Relaxed structures from a DFT study of interstitial H in amorphous In-Ga-Zn oxide (In:Ga:Zn = 2:1:3)

They can include metastable forms and reference structures, such as a clean host or a free molecule. Learned potentials proposed many of the starting structures, and made any amorphous part.

A periodic cell (Ga12HIn24O90Zn36, charge +1), relaxed in r2SCAN:
163
Lattice="12.6289 0 0 0 12.6289 0 0 0 12.6289" pbc="T T T"
O 4.618 1.02 0.076
O 8.316 2.686 0.053
Zn 4.283 5.507 0.431
O 10.265 4.907 0.491
Zn 11.827 11.938 0.492
O 5.58 4.125 0.651
O 0.207 6.973 0.703
O 0.582 3.716 0.828
O 7.568 7.273 0.81
O 8.682 10.346 0.752
O 0.688 0.575 0.851
Zn 9.066 1.35 1.132
Zn 11.824 8.723 1.07
In 6.661 11.277 1.067
Zn 8.855 5.909 1.554
O 1.97 10.204 1.739
Zn 1.392 2.233 1.776
In 1.405 5.602 1.806
In 11.39 3.721 1.896
Zn 4.517 1.041 1.964
Zn 1.719 12.083 2.052
O 4.879 6.129 2.241
In 5.955 7.875 2.231
O 10.953 11.767 2.242
O 8.189 12.591 2.236
O 6.168 2.133 2.285
Ga 6.104 4.059 2.427
Ga 9.289 11.057 2.376
O 6.741 9.783 2.607
O 9.996 2.326 2.677
O 5.482 12.108 2.704
O 2.789 1.224 2.774
O 7.799 4.708 2.864
O 9.67 6.839 3.004
Ga 2.438 8.945 3.029
O 11.793 8.861 2.962
O 2.514 4.231 3.069
O 12.358 5.141 3.112
O 0.066 2.4 3.228
O 2.17 7.116 3.168
O 4.261 9.043 3.166
Zn 11.571 6.874 3.295
In 11.443 0.771 3.433
O 0.561 12.111 3.632
Ga 4.996 10.636 3.732
In 6.898 0.793 3.762
Zn 3.674 2.698 4.003
Zn 8.945 3.423 3.971
O 5.061 4.028 4.025
In 3.768 5.827 4.041
O 9.152 10.291 4.008
Zn 12.58 10.325 4.112
O 6.673 7.59 4.166
Ga 7.628 9.229 4.337
In 0.934 3.941 4.523
In 8.324 6.25 4.511
O 3.56 11.59 4.601
Zn 10.547 8.664 4.669
O 1.622 9.402 4.653
In 1.952 0.455 4.775
H 4.489 0.274 4.896
O 7.539 2.476 5.027
O 4.931 1.156 5.083
O 6.126 10.111 5.195
O 9.681 4.69 5.302
O 11.917 7.015 5.26
O 10.916 0.488 5.407
O 2.261 2.41 5.401
O 8.861 8.135 5.433
O 7.86 12.431 5.417
O 2.092 5.532 5.583
In 1.315 7.527 5.628
Zn 6.072 3.777 5.669
O 11.475 10.041 5.717
Zn 9.951 11.36 5.688
O 4.648 6.362 5.932
Zn 5.177 8.385 5.925
O 12.178 3.421 5.986
O 7.195 5.265 5.992
Zn 11.385 5.295 6.048
In 2.762 10.616 6.321
Ga 8.069 1.343 6.421
O 1.342 12.135 6.51
Ga 11.329 1.883 6.576
O 3.401 8.703 6.603
Zn 8.714 4.558 7.027
In 6.828 11.16 6.957
O 9.583 2.061 7.146
Zn 6.409 6.558 7.129
O 8.924 10.55 7.142
In 4.692 1.235 7.268
Zn 1.53 2.514 7.269
O 4.989 3.436 7.287
In 3.513 5.219 7.313
Zn 8.765 8.501 7.348
O 4.676 11.602 7.316
O 6.667 8.514 7.392
Zn 11.932 9.218 7.44
O 0.863 7.983 7.633
O 6.781 0.855 7.708
O 8.711 6.465 7.931
O 12.495 1.644 8.044
O 11.612 5.501 7.976
O 1.903 4.187 8.227
O 2.912 1.429 8.27
Zn 2.729 8.55 8.498
In 0.643 12.171 8.525
O 8.105 3.757 8.633
O 10.504 8.359 8.63
O 2.289 10.662 8.607
O 5.786 5.917 8.829
Ga 10.358 6.529 8.785
O 11.843 10.655 8.797
In 0.796 6.09 8.891
O 2.886 6.629 8.93
Zn 9.052 2.176 9.024
Ga 4.059 11.039 9.009
Zn 9.347 10.975 8.962
O 7.117 10.892 9.073
In 6.098 3.825 9.285
Zn 6.421 9.035 9.287
Zn 3.012 2.879 9.567
Zn 7.716 6.267 9.595
O 4.493 9.314 9.577
O 9.254 0.299 9.684
Zn 12.47 3.04 9.689
In 6.84 0.123 9.937
O 4.714 12.337 10.099
Zn 4.269 6.051 10.166
O 10.58 2.678 10.343
O 4.256 4.085 10.309
O 12.453 0.166 10.448
O 6.529 2.097 10.36
O 9.908 5.867 10.465
O 0.133 7.53 10.468
In 11.552 9.328 10.462
O 0.125 4.836 10.564
O 7.376 7.966 10.615
Ga 10.778 0.839 10.682
O 9.611 10.23 10.741
O 1.509 2.439 10.751
O 7.308 4.921 10.999
In 9.178 4.039 11.38
Zn 4.468 8.908 11.544
Zn 1.306 0.747 11.611
Zn 1.505 4.07 11.752
In 11.525 6.195 11.794
O 4.828 6.987 11.796
Zn 1.59 7.234 11.838
O 2.552 8.824 11.767
Zn 8.994 11.687 11.855
O 2.452 11.793 11.863
Ga 4.278 12.065 11.859
Zn 6.645 6.402 11.976
O 7.23 12.477 12.04
In 8.68 8.67 12.065
O 10.633 8.113 12.249
O 10.336 0.391 12.431
In 6.277 2.336 12.411
O 12.486 10.209 12.377
O 2.449 5.579 12.539
Ga 1.727 10.223 12.498
O 5.056 10.51 12.543

A periodic cell (Ga12HIn24O90Zn36, charge +1), relaxed in HSE06:
163
Lattice="12.6289 0 0 0 12.6289 0 0 0 12.6289" pbc="T T T"
O 8.289 2.67 0.034
O 4.65 1.01 0.079
Zn 4.286 5.537 0.445
O 10.263 4.9 0.489
Zn 11.824 11.946 0.502
O 5.538 4.107 0.683
O 0.185 6.95 0.702
O 0.698 0.564 0.844
O 0.577 3.711 0.836
O 7.564 7.286 0.81
O 8.691 10.343 0.761
Zn 9.059 1.358 1.133
Zn 11.831 8.718 1.061
In 6.664 11.268 1.071
Zn 8.838 5.909 1.557
Zn 1.382 2.216 1.778
In 1.395 5.596 1.808
O 1.965 10.199 1.751
In 11.393 3.722 1.891
Zn 4.533 1.032 1.963
Zn 1.717 12.081 2.062
O 10.938 11.801 2.245
O 8.177 12.594 2.233
O 6.165 2.129 2.32
O 4.87 6.164 2.25
In 5.968 7.879 2.253
Ga 6.098 4.039 2.441
Ga 9.285 11.073 2.38
O 6.758 9.776 2.604
O 10.001 2.344 2.669
O 5.495 12.1 2.713
O 2.8 1.219 2.773
O 7.779 4.715 2.867
O 9.652 6.829 3.009
Ga 2.454 8.939 3.033
O 11.781 8.858 2.958
O 2.496 4.237 3.078
O 12.354 5.131 3.103
O 2.176 7.112 3.148
O 0.055 2.395 3.218
O 4.271 9.06 3.169
Zn 11.552 6.862 3.284
In 11.442 0.778 3.442
O 0.56 12.113 3.641
Ga 4.996 10.646 3.746
In 6.899 0.791 3.767
Zn 3.654 2.701 4.005
Zn 8.934 3.438 3.97
O 5.038 4.036 4.02
In 3.751 5.825 4.03
O 9.155 10.312 4.011
Zn 12.598 10.311 4.119
O 6.667 7.614 4.189
Ga 7.635 9.251 4.337
In 0.918 3.929 4.514
In 8.314 6.267 4.516
O 3.561 11.593 4.614
Zn 10.552 8.671 4.661
O 1.633 9.374 4.658
In 1.957 0.44 4.776
H 4.486 0.286 4.911
O 7.535 2.482 5.03
O 4.919 1.164 5.098
O 11.902 7.011 5.243
O 6.143 10.136 5.193
O 9.658 4.709 5.302
O 10.921 0.488 5.402
O 2.23 2.395 5.387
O 8.862 8.149 5.417
O 7.837 12.452 5.421
O 2.064 5.532 5.566
In 1.279 7.512 5.608
Zn 6.063 3.793 5.659
O 11.487 10.03 5.723
Zn 9.972 11.349 5.703
O 12.146 3.421 5.95
O 4.614 6.347 5.929
Zn 5.204 8.388 5.898
O 7.179 5.287 5.98
Zn 11.369 5.293 6.049
In 2.784 10.626 6.334
Ga 8.062 1.358 6.423
O 1.363 12.132 6.513
Ga 11.332 1.882 6.57
O 3.454 8.743 6.604
Zn 8.688 4.587 7.027
In 6.83 11.186 6.951
O 9.59 2.036 7.144
Zn 6.367 6.543 7.139
O 8.911 10.559 7.145
In 4.714 1.247 7.269
Zn 1.554 2.483 7.272
O 4.981 3.454 7.282
In 3.472 5.201 7.278
Zn 8.758 8.491 7.333
O 4.698 11.617 7.324
O 6.671 8.491 7.389
Zn 11.951 9.208 7.452
O 0.89 7.966 7.611
O 6.784 0.87 7.713
O 8.737 6.46 7.933
O 12.508 1.636 8.021
O 11.635 5.528 7.97
O 1.897 4.176 8.214
O 2.951 1.436 8.267
Zn 2.763 8.532 8.464
In 0.652 12.155 8.518
O 8.083 3.738 8.61
O 10.51 8.361 8.631
O 2.312 10.678 8.597
Ga 10.376 6.535 8.787
O 11.915 10.621 8.822
O 5.833 5.918 8.862
In 0.806 6.09 8.893
O 2.894 6.604 8.903
Zn 9.063 2.178 9.014
Ga 4.076 11.036 9.005
Zn 9.269 10.97 8.983
O 7.106 10.905 9.062
In 6.103 3.826 9.277
Zn 6.422 9.027 9.277
Zn 3.016 2.883 9.569
Zn 7.745 6.256 9.601
O 4.5 9.315 9.583
O 9.245 0.299 9.692
Zn 12.479 3.028 9.702
In 6.827 0.124 9.953
Zn 4.283 6.04 10.147
O 4.721 12.318 10.113
O 10.572 2.675 10.347
O 4.276 4.079 10.299
O 12.454 0.197 10.416
O 6.503 2.094 10.356
O 9.926 5.845 10.454
O 0.128 7.525 10.465
In 11.551 9.322 10.46
O 0.13 4.842 10.561
O 7.404 7.975 10.619
Ga 10.77 0.835 10.675
O 9.619 10.223 10.744
O 1.52 2.444 10.759
O 7.331 4.921 11.023
In 9.183 4.034 11.4
Zn 4.448 8.909 11.549
Zn 1.306 0.736 11.6
Zn 1.491 4.075 11.764
In 11.52 6.194 11.784
O 4.827 6.982 11.782
O 2.541 8.82 11.798
Zn 6.655 6.444 11.948
Zn 1.575 7.234 11.853
Zn 8.999 11.679 11.862
O 2.464 11.79 11.878
Ga 4.289 12.057 11.87
O 7.227 12.427 12.026
In 8.689 8.678 12.076
O 10.631 8.107 12.236
O 10.336 0.389 12.42
In 6.249 2.377 12.387
O 12.488 10.212 12.381
Ga 1.727 10.229 12.512
O 2.443 5.581 12.561
O 5.056 10.506 12.562

A periodic cell (Ga12HIn24O90Zn36, net moment 0.9 μB), relaxed in r2SCAN:
163
Lattice="12.6289 0 0 0 12.6289 0 0 0 12.6289" pbc="T T T"
O 4.587 0.973 0.119
O 8.258 2.678 0.132
Zn 4.299 5.52 0.401
O 10.27 4.887 0.503
Zn 11.78 11.903 0.542
O 5.372 3.98 0.749
O 0.178 7.001 0.668
O 7.585 7.271 0.813
O 8.683 10.358 0.784
O 0.677 0.499 0.858
O 0.617 3.708 0.853
Zn 11.78 8.71 1.088
In 6.642 11.278 1.118
Zn 9.024 1.343 1.213
Zn 8.837 5.88 1.558
Zn 1.327 2.136 1.74
In 1.375 5.697 1.761
O 1.948 10.175 1.759
In 11.409 3.722 1.915
Zn 4.5 1.023 2.016
Zn 1.72 12.049 2.105
O 4.879 6.15 2.207
In 5.961 7.892 2.204
H 3.171 3.81 2.335
O 10.941 11.745 2.311
O 8.148 12.581 2.315
O 6.158 2.085 2.369
Ga 9.259 11.062 2.429
Ga 6.098 3.992 2.456
O 6.764 9.77 2.63
O 10.029 2.308 2.698
O 5.436 12.065 2.734
O 2.775 1.257 2.796
O 2.597 4.313 2.93
O 7.787 4.661 2.856
O 9.688 6.755 3.019
O 11.759 8.832 2.984
O 12.44 5.13 3.131
Ga 2.443 8.947 3.069
O 0.081 2.401 3.237
O 2.195 7.104 3.166
O 4.268 9.012 3.186
Zn 11.569 6.84 3.354
In 11.457 0.76 3.495
O 0.575 12.118 3.689
Ga 4.944 10.628 3.797
In 6.798 0.738 3.887
Zn 8.955 3.379 3.978
O 5.032 4.067 4.046
O 9.131 10.255 4.045
In 3.873 5.934 4.061
O 6.692 7.53 4.119
Zn 12.561 10.321 4.126
Zn 3.916 2.523 4.331
Ga 7.599 9.181 4.35
In 0.946 3.885 4.542
In 8.312 6.202 4.518
O 3.425 11.413 4.562
Zn 10.508 8.669 4.658
O 1.56 9.334 4.673
In 2.081 0.413 4.781
O 7.601 2.444 5.07
O 5.052 1.229 5.179
O 6.105 10.063 5.228
O 9.669 4.656 5.317
O 11.914 6.96 5.297
O 2.267 2.416 5.411
O 8.845 8.091 5.446
O 10.889 0.468 5.454
O 2.148 5.466 5.492
O 7.878 12.38 5.485
In 1.31 7.465 5.645
Zn 6.091 3.67 5.695
O 11.453 10.019 5.732
Zn 9.918 11.335 5.721
O 12.165 3.379 5.987
O 7.168 5.213 5.994
O 4.649 6.406 5.986
Zn 11.37 5.243 6.07
Zn 5.137 8.423 6.06
In 2.692 10.575 6.348
Ga 8.086 1.305 6.472
O 1.357 12.17 6.541
Ga 11.323 1.857 6.619
O 3.329 8.664 6.638
Zn 8.692 4.515 7.037
In 6.82 11.122 6.992
Zn 6.416 6.518 7.144
In 4.702 1.16 7.241
O 9.585 2.045 7.211
O 8.915 10.5 7.185
Zn 1.544 2.449 7.295
O 4.973 3.442 7.324
In 3.515 5.17 7.304
O 4.665 11.528 7.337
O 6.656 8.486 7.427
Zn 8.76 8.464 7.363
Zn 11.907 9.176 7.446
O 0.83 7.924 7.645
O 6.794 0.816 7.763
O 8.701 6.431 7.927
O 11.589 5.44 7.998
O 12.495 1.631 8.084
O 1.886 4.16 8.21
O 2.942 1.403 8.288
Zn 2.677 8.519 8.535
In 0.623 12.145 8.547
O 10.487 8.322 8.649
O 2.263 10.623 8.634
O 8.085 3.754 8.671
Ga 10.345 6.493 8.789
O 11.845 10.614 8.805
O 5.812 5.905 8.867
In 0.783 6.035 8.892
O 2.871 6.594 8.929
Ga 4.039 11 9.03
Zn 9.296 10.958 9.001
Zn 9.028 2.168 9.077
O 7.106 10.858 9.117
In 6.068 3.798 9.303
Zn 6.408 8.998 9.324
Zn 3.013 2.849 9.579
Zn 7.738 6.193 9.618
O 4.477 9.276 9.596
O 9.227 0.284 9.734
Zn 12.452 3.005 9.714
In 6.814 0.101 9.962
O 4.698 12.293 10.128
Zn 4.266 6.042 10.155
O 4.229 4.076 10.333
O 6.507 2.08 10.391
O 10.559 2.657 10.393
O 0.105 7.499 10.449
O 12.424 0.137 10.474
O 9.87 5.824 10.465
In 11.532 9.31 10.473
O 0.113 4.803 10.581
O 7.405 7.936 10.619
Ga 10.755 0.818 10.731
O 1.505 2.408 10.768
O 9.601 10.236 10.776
O 7.271 4.887 11.072
In 9.146 4.002 11.437
Zn 1.298 0.704 11.613
Zn 4.441 8.903 11.567
Zn 1.512 4.049 11.76
In 11.495 6.174 11.781
O 4.825 6.984 11.784
Zn 1.571 7.22 11.78
O 2.525 8.816 11.769
Zn 6.659 6.459 11.946
Zn 8.966 11.695 11.893
O 2.436 11.751 11.858
Ga 4.261 12.024 11.891
In 8.671 8.688 12.09
O 7.196 12.475 12.076
O 10.615 8.094 12.242
In 6.233 2.293 12.439
O 12.454 10.19 12.401
O 10.31 0.39 12.486
O 2.442 5.59 12.52
Ga 1.694 10.201 12.523
O 5.051 10.478 12.578

A periodic cell (Ga12HIn24O90Zn36, net moment 1 μB), relaxed in HSE06:
163
Lattice="12.6289 0 0 0 12.6289 0 0 0 12.6289" pbc="T T T"
O 4.619 0.972 0.116
O 8.232 2.662 0.111
Zn 4.292 5.549 0.428
O 10.267 4.88 0.504
Zn 11.777 11.911 0.549
O 0.158 6.975 0.668
O 5.353 3.987 0.772
O 7.58 7.278 0.815
O 8.693 10.353 0.789
O 0.685 0.491 0.853
O 0.609 3.696 0.861
Zn 11.788 8.705 1.08
In 6.643 11.268 1.119
Zn 9.013 1.35 1.211
Zn 8.825 5.881 1.567
Zn 1.323 2.122 1.75
In 1.365 5.689 1.763
O 1.947 10.17 1.768
In 11.413 3.718 1.909
Zn 4.513 1.013 2.007
Zn 1.715 12.045 2.112
O 4.883 6.173 2.228
In 5.977 7.894 2.231
H 3.171 3.818 2.34
O 10.919 11.78 2.307
O 8.131 12.585 2.309
O 6.141 2.092 2.405
Ga 9.248 11.077 2.429
Ga 6.087 3.987 2.473
O 6.791 9.761 2.619
O 10.03 2.327 2.692
O 5.449 12.058 2.741
O 2.785 1.244 2.8
O 2.584 4.309 2.924
O 7.766 4.672 2.865
O 9.672 6.75 3.028
O 11.754 8.825 2.981
O 12.437 5.115 3.122
O 2.211 7.098 3.138
Ga 2.46 8.937 3.066
O 0.071 2.391 3.234
O 4.28 9.034 3.183
Zn 11.554 6.824 3.346
In 11.45 0.764 3.498
O 0.564 12.112 3.69
Ga 4.933 10.645 3.811
In 6.792 0.744 3.894
Zn 8.944 3.398 3.98
O 5.004 4.068 4.047
O 9.135 10.278 4.046
In 3.854 5.923 4.057
O 6.685 7.558 4.149
Zn 12.583 10.3 4.14
Zn 3.904 2.506 4.328
Ga 7.604 9.209 4.349
In 0.931 3.871 4.538
In 8.303 6.224 4.526
Zn 10.51 8.68 4.644
O 3.419 11.425 4.576
O 1.58 9.305 4.672
In 2.059 0.401 4.782
O 7.599 2.453 5.076
O 5.057 1.239 5.188
O 6.116 10.091 5.221
O 9.65 4.679 5.319
O 11.909 6.954 5.282
O 10.9 0.466 5.447
O 2.243 2.397 5.396
O 8.847 8.109 5.432
O 2.122 5.465 5.474
O 7.857 12.4 5.488
In 1.284 7.453 5.631
Zn 6.085 3.687 5.686
O 11.464 10.006 5.739
Zn 9.938 11.328 5.733
O 12.137 3.379 5.957
O 7.153 5.238 5.984
O 4.613 6.398 5.981
Zn 5.162 8.423 6.027
Zn 11.357 5.243 6.072
In 2.72 10.59 6.366
Ga 8.078 1.317 6.473
O 1.368 12.159 6.545
Ga 11.328 1.854 6.614
O 3.376 8.704 6.641
Zn 8.668 4.546 7.035
In 6.823 11.146 6.985
In 4.722 1.168 7.237
O 9.594 2.013 7.21
Zn 6.377 6.507 7.155
O 8.904 10.512 7.188
Zn 1.569 2.426 7.297
O 4.966 3.464 7.318
In 3.487 5.157 7.281
Zn 8.754 8.46 7.349
O 4.684 11.543 7.345
O 6.659 8.469 7.421
Zn 11.926 9.164 7.458
O 0.858 7.906 7.627
O 6.795 0.83 7.768
O 8.72 6.428 7.934
O 11.609 5.467 7.994
O 12.509 1.623 8.062
O 1.884 4.153 8.199
O 2.982 1.412 8.28
Zn 2.713 8.502 8.508
In 0.627 12.129 8.541
O 8.066 3.733 8.645
O 10.492 8.323 8.646
O 2.285 10.642 8.629
Ga 10.358 6.499 8.792
O 11.905 10.582 8.828
O 5.846 5.902 8.893
In 0.792 6.034 8.895
O 2.879 6.571 8.915
Ga 4.056 11 9.029
Zn 9.239 10.956 9.018
Zn 9.039 2.169 9.066
O 7.092 10.873 9.103
In 6.072 3.796 9.286
Zn 6.412 8.995 9.313
Zn 3.018 2.849 9.582
Zn 7.758 6.189 9.626
O 4.485 9.279 9.604
O 9.222 0.281 9.74
Zn 12.46 2.993 9.723
In 6.803 0.104 9.976
Zn 4.278 6.024 10.148
O 4.703 12.28 10.139
O 4.254 4.063 10.328
O 12.424 0.166 10.444
O 6.487 2.079 10.385
O 10.55 2.654 10.396
O 0.098 7.493 10.448
O 9.886 5.806 10.458
In 11.527 9.3 10.472
O 0.116 4.808 10.578
O 7.422 7.947 10.626
Ga 10.748 0.815 10.725
O 1.517 2.411 10.774
O 9.607 10.222 10.775
O 7.296 4.888 11.088
In 9.151 3.999 11.455
Zn 1.295 0.694 11.604
Zn 4.426 8.9 11.573
Zn 1.494 4.052 11.772
In 11.489 6.172 11.774
O 4.826 6.976 11.78
Zn 1.556 7.221 11.794
O 2.516 8.811 11.797
Zn 6.665 6.478 11.934
Zn 8.971 11.683 11.895
O 2.449 11.752 11.877
Ga 4.274 12.021 11.899
In 8.678 8.688 12.101
O 7.192 12.419 12.058
O 10.612 8.088 12.233
In 6.202 2.35 12.408
O 12.458 10.192 12.405
O 10.308 0.385 12.473
O 2.434 5.59 12.539
Ga 1.696 10.208 12.533
O 5.048 10.476 12.593

A periodic cell (Ga12HIn24O90Zn36, charge -1), relaxed in r2SCAN:
163
Lattice="12.6289 0 0 0 12.6289 0 0 0 12.6289" pbc="T T T"
O 4.763 0.924 0.121
O 8.475 2.669 0.111
H 2.955 2.879 0.547
O 5.705 4.135 0.543
O 10.272 4.951 0.518
Zn 11.855 11.937 0.536
O 0.28 7.007 0.694
O 0.481 3.814 0.792
O 7.533 7.179 0.789
O 8.691 10.355 0.791
O 0.686 0.606 0.856
Zn 11.859 8.732 1.081
In 6.663 11.306 1.1
Zn 9.196 1.33 1.234
Zn 8.875 5.93 1.587
Zn 1.561 2.356 1.658
In 1.509 5.595 1.751
O 1.965 10.209 1.753
In 11.402 3.765 1.942
Zn 4.484 1.069 1.978
Zn 1.729 12.118 2.063
In 5.953 7.837 2.217
O 8.147 0.01 2.287
O 6.113 2.222 2.283
O 5.065 5.991 2.342
O 10.941 11.834 2.279
Ga 6.021 4.236 2.439
Ga 9.271 11.12 2.421
O 6.751 9.771 2.607
O 10.057 2.348 2.75
O 5.459 12.104 2.709
O 2.789 1.17 2.794
O 7.806 4.713 2.866
O 9.705 6.841 3.049
Ga 2.465 8.941 3.036
O 11.802 8.882 2.974
O 0.156 2.439 3.127
O 2.555 4.221 3.074
O 12.433 5.182 3.114
O 2.249 7.097 3.119
O 4.293 9.007 3.11
Zn 11.625 6.893 3.297
In 11.586 0.805 3.461
Ga 5.005 10.614 3.733
O 0.638 12.115 3.696
In 6.721 0.856 3.848
Zn 8.926 3.425 3.976
O 9.155 10.296 4.03
Zn 3.754 2.675 4.102
O 5.079 4.059 4.104
In 3.807 5.827 4.056
Zn 12.616 10.338 4.138
O 6.711 7.591 4.154
Ga 7.633 9.222 4.34
In 0.975 3.923 4.499
In 8.311 6.242 4.53
O 3.487 11.354 4.542
Zn 10.548 8.656 4.67
O 1.606 9.318 4.661
In 2.21 0.397 4.771
O 4.912 1.32 5.08
O 7.568 2.494 5.062
O 6.126 10.081 5.207
O 9.651 4.698 5.338
O 11.923 7.017 5.277
O 10.933 0.479 5.396
O 2.238 2.398 5.414
O 7.811 12.443 5.429
O 8.871 8.131 5.47
O 2.122 5.522 5.605
Zn 6.064 3.73 5.735
In 1.327 7.486 5.665
O 11.483 10.034 5.725
Zn 9.966 11.358 5.701
O 12.145 3.426 5.915
O 7.17 5.263 6.023
Zn 11.373 5.292 6.032
O 4.664 6.399 5.967
Zn 5.177 8.381 5.987
In 2.747 10.562 6.337
Ga 8.075 1.343 6.439
Ga 11.342 1.884 6.548
O 1.411 12.154 6.511
O 3.382 8.664 6.662
In 6.814 11.186 6.94
Zn 8.681 4.579 7.068
In 4.687 1.243 7.16
O 9.61 2.015 7.163
Zn 6.443 6.546 7.214
O 8.918 10.565 7.155
Zn 1.581 2.493 7.265
O 4.668 11.593 7.307
O 4.989 3.475 7.402
In 3.557 5.257 7.365
O 6.653 8.519 7.418
Zn 8.745 8.503 7.382
Zn 11.916 9.187 7.445
O 6.774 0.889 7.729
O 0.854 7.96 7.661
O 12.515 1.654 8.01
O 11.55 5.51 7.968
O 8.599 6.464 8.045
O 1.926 4.188 8.237
O 2.964 1.435 8.28
In 0.649 12.16 8.508
O 8.097 3.712 8.641
O 10.483 8.341 8.622
Zn 2.729 8.552 8.569
O 2.281 10.666 8.633
Ga 10.286 6.514 8.814
O 11.89 10.618 8.797
O 5.694 5.881 8.87
In 0.756 6.093 8.891
Zn 9.075 2.164 9.032
O 2.857 6.623 8.999
Zn 9.267 10.963 9
Ga 4.049 11.073 9.004
O 7.111 10.959 9.063
Zn 6.394 9.117 9.29
In 6.119 3.837 9.375
Zn 2.998 2.89 9.561
Zn 12.438 3.017 9.618
O 4.478 9.352 9.579
O 9.25 0.3 9.705
Zn 7.602 6.4 9.79
In 6.827 0.179 9.937
O 4.714 12.349 10.114
O 10.579 2.665 10.35
Zn 4.246 6.133 10.274
O 12.45 0.159 10.427
O 6.54 2.128 10.47
O 4.216 4.072 10.482
O 0.028 4.829 10.495
O 9.914 5.895 10.517
O 0.137 7.537 10.492
O 7.47 8.157 10.528
In 11.544 9.328 10.476
Ga 10.777 0.826 10.702
O 1.455 2.427 10.686
O 9.637 10.244 10.76
O 7.321 4.933 11.025
In 9.203 4.066 11.398
Zn 1.287 0.758 11.617
Zn 4.537 8.885 11.573
Zn 1.326 4.054 11.712
O 2.58 8.851 11.731
In 11.546 6.225 11.832
O 4.92 7.041 11.79
Zn 1.685 7.216 11.817
Zn 9.013 11.667 11.889
O 2.463 11.811 11.899
Ga 4.293 12.035 11.869
In 8.632 8.62 12.13
O 7.273 12.507 12.057
O 10.619 8.126 12.296
O 2.467 5.513 12.429
Zn 6.33 5.911 12.396
O 12.501 10.217 12.391
O 10.364 0.37 12.451
Zn 3.893 4.086 12.467
Ga 1.746 10.219 12.512
O 5.101 10.502 12.542
In 6.482 2.164 12.573

A periodic cell (Ga12HIn24O90Zn36, charge -1), relaxed in HSE06:
163
Lattice="12.6289 0 0 0 12.6289 0 0 0 12.6289" pbc="T T T"
O 4.778 0.919 0.127
O 8.462 2.654 0.1
H 2.954 2.876 0.523
O 10.274 4.947 0.525
Zn 11.848 11.943 0.536
O 5.71 4.14 0.553
O 0.259 6.984 0.695
O 0.695 0.593 0.847
O 0.475 3.799 0.802
O 7.531 7.191 0.796
O 8.687 10.357 0.792
Zn 11.858 8.726 1.071
In 6.66 11.301 1.107
Zn 9.194 1.331 1.238
Zn 8.871 5.937 1.597
Zn 1.558 2.341 1.664
In 1.497 5.58 1.75
O 1.968 10.201 1.756
In 11.405 3.758 1.941
Zn 4.492 1.062 1.98
Zn 1.725 12.112 2.068
In 5.97 7.843 2.245
O 8.134 0.012 2.285
O 6.107 2.228 2.294
O 10.916 11.865 2.269
Ga 6.02 4.242 2.446
O 5.083 6.005 2.361
Ga 9.257 11.131 2.421
O 6.769 9.767 2.607
O 10.06 2.364 2.746
O 5.471 12.101 2.722
O 2.795 1.158 2.804
O 7.798 4.726 2.876
Ga 2.484 8.927 3.025
O 11.795 8.873 2.969
O 0.147 2.422 3.127
O 2.536 4.22 3.077
O 12.429 5.167 3.108
O 9.695 6.844 3.06
O 2.277 7.085 3.074
O 4.307 9.027 3.111
Zn 11.616 6.877 3.295
In 11.577 0.801 3.463
Ga 4.999 10.63 3.75
O 0.624 12.103 3.692
In 6.718 0.869 3.853
Zn 8.922 3.443 3.983
In 3.794 5.818 4.041
O 9.156 10.314 4.032
Zn 3.748 2.662 4.116
O 5.056 4.061 4.096
Zn 0.008 10.309 4.147
O 6.709 7.615 4.179
Ga 7.635 9.245 4.346
In 0.963 3.906 4.489
In 8.307 6.262 4.536
O 1.627 9.284 4.65
O 3.484 11.373 4.559
Zn 10.546 8.662 4.656
In 2.175 0.386 4.766
O 4.931 1.338 5.092
O 7.57 2.504 5.066
O 6.134 10.105 5.21
O 9.637 4.722 5.345
O 11.922 7.011 5.266
O 10.948 0.473 5.389
O 2.215 2.377 5.401
O 7.785 12.468 5.433
O 8.871 8.147 5.461
O 2.097 5.526 5.583
Zn 6.056 3.746 5.724
In 1.305 7.481 5.661
O 11.494 10.017 5.73
Zn 9.986 11.345 5.714
O 12.124 3.421 5.888
O 7.154 5.287 6.004
Zn 11.367 5.289 6.039
O 4.626 6.392 5.963
Zn 5.193 8.385 5.974
Ga 8.064 1.36 6.444
In 2.781 10.588 6.357
Ga 11.347 1.877 6.542
O 1.417 12.145 6.516
O 3.414 8.704 6.664
In 6.817 11.216 6.938
Zn 8.653 4.615 7.068
In 4.707 1.258 7.157
O 9.62 1.971 7.163
Zn 6.402 6.53 7.216
O 8.907 10.576 7.159
Zn 1.597 2.463 7.269
In 3.514 5.233 7.323
O 4.681 11.606 7.316
O 4.973 3.505 7.396
O 6.654 8.495 7.418
Zn 8.737 8.493 7.374
Zn 11.924 9.175 7.458
O 6.77 0.897 7.734
O 0.874 7.948 7.651
O 12.524 1.644 7.992
O 11.572 5.534 7.97
O 8.622 6.454 8.052
O 1.914 4.177 8.222
O 3.003 1.448 8.272
Zn 2.761 8.541 8.545
In 0.647 12.141 8.505
O 8.054 3.669 8.587
O 10.485 8.339 8.629
O 2.299 10.687 8.631
Ga 10.3 6.515 8.822
O 11.933 10.592 8.817
O 5.753 5.883 8.905
In 0.765 6.097 8.898
Zn 9.086 2.17 9.021
O 2.868 6.601 8.963
Zn 9.227 10.97 9.013
Ga 4.063 11.075 9.009
O 7.095 10.975 9.054
Zn 6.401 9.116 9.284
In 6.125 3.838 9.38
Zn 3 2.9 9.56
Zn 12.444 3.014 9.621
O 4.483 9.355 9.584
O 9.239 0.302 9.716
Zn 7.607 6.405 9.793
In 6.815 0.184 9.951
O 4.719 12.338 10.129
Zn 4.264 6.129 10.242
O 10.572 2.667 10.349
O 12.446 0.179 10.403
O 6.517 2.127 10.477
O 4.226 4.077 10.476
O 0.043 4.837 10.497
O 9.94 5.867 10.513
O 0.13 7.537 10.493
O 7.484 8.168 10.537
In 11.534 9.321 10.476
Ga 10.769 0.826 10.695
O 1.459 2.426 10.68
O 9.643 10.245 10.761
O 7.352 4.926 11.033
In 9.214 4.065 11.427
Zn 1.288 0.749 11.605
Zn 4.525 8.879 11.58
Zn 1.317 4.04 11.725
In 11.544 6.225 11.826
O 4.918 7.031 11.772
Zn 1.671 7.217 11.837
O 2.572 8.846 11.755
Zn 9.007 11.668 11.891
O 2.473 11.807 11.907
Ga 4.301 12.031 11.88
In 8.632 8.628 12.136
O 7.26 12.486 12.054
O 10.609 8.121 12.285
O 10.362 0.369 12.437
O 2.45 5.509 12.444
Zn 6.339 5.922 12.389
O 12.503 10.216 12.395
Zn 3.903 4.122 12.466
Ga 1.746 10.223 12.518
In 6.471 2.179 12.571
O 5.102 10.501 12.556
